Relaxed crystal structures

SrCrAcO4 (I4mm), relaxed in r2SCAN+U:
{"group": "I4mm", "cell": {"a": 3.908, "c": 12.706}, "sites": [["Sr", "2a", 0, 0, 0], ["Cr", "2a", 0, 0, 0.3661], ["Ac", "2a", 0, 0, 0.7189], ["O", "2a", 0, 0, 0.1982], ["O", "2a", 0, 0, 0.5247], ["O", "4b", 0, 0.5, 0.3591]]}

LiCuCr2O4 (P-3m1), relaxed in r2SCAN+U:
{"group": "P-3m1", "cell": {"a": 2.931, "c": 10.511}, "sites": [["Cu", "1a", 0, 0, 0], ["Li", "1b", 0, 0, 0.5], ["Cr", "2d", "1/3", "2/3", 0.2729], ["O", "2c", 0, 0, 0.175], ["O", "2d", "1/3", "2/3", 0.6245]]}

LiAuCr2O4 (P-3m1), relaxed in r2SCAN+U:
{"group": "P-3m1", "cell": {"a": 2.953, "c": 10.958}, "sites": [["Au", "1a", 0, 0, 0], ["Li", "1b", 0, 0, 0.5], ["Cr", "2d", "1/3", "2/3", 0.2828], ["O", "2c", 0, 0, 0.1906], ["O", "2d", "1/3", "2/3", 0.6194]]}

Cu2CrVO4 (P2/m), relaxed in r2SCAN+U:
{"group": "P2/m", "cell": {"a": 5.205, "b": 2.995, "c": 5.925, "beta": 105.92}, "sites": [["Cr", "1a", 0, 0, 0], ["V", "1e", 0.5, 0.5, 0], ["Cu", "1g", 0.5, 0, 0.5], ["Cu", "1f", 0, 0.5, 0.5], ["O", "2m", 0.387, 0, 0.1771], ["O", "2n", 0.8985, 0.5, 0.1793]]}

LiAgCr2O4 (P-3m1), relaxed in r2SCAN:
{"group": "P-3m1", "cell": {"a": 2.929, "c": 11.031}, "sites": [["Ag", "1a", 0, 0, 0], ["Li", "1b", 0, 0, 0.5], ["Cr", "2d", "1/3", "2/3", 0.2837], ["O", "2c", 0, 0, 0.1911], ["O", "2d", "1/3", "2/3", 0.6185]]}
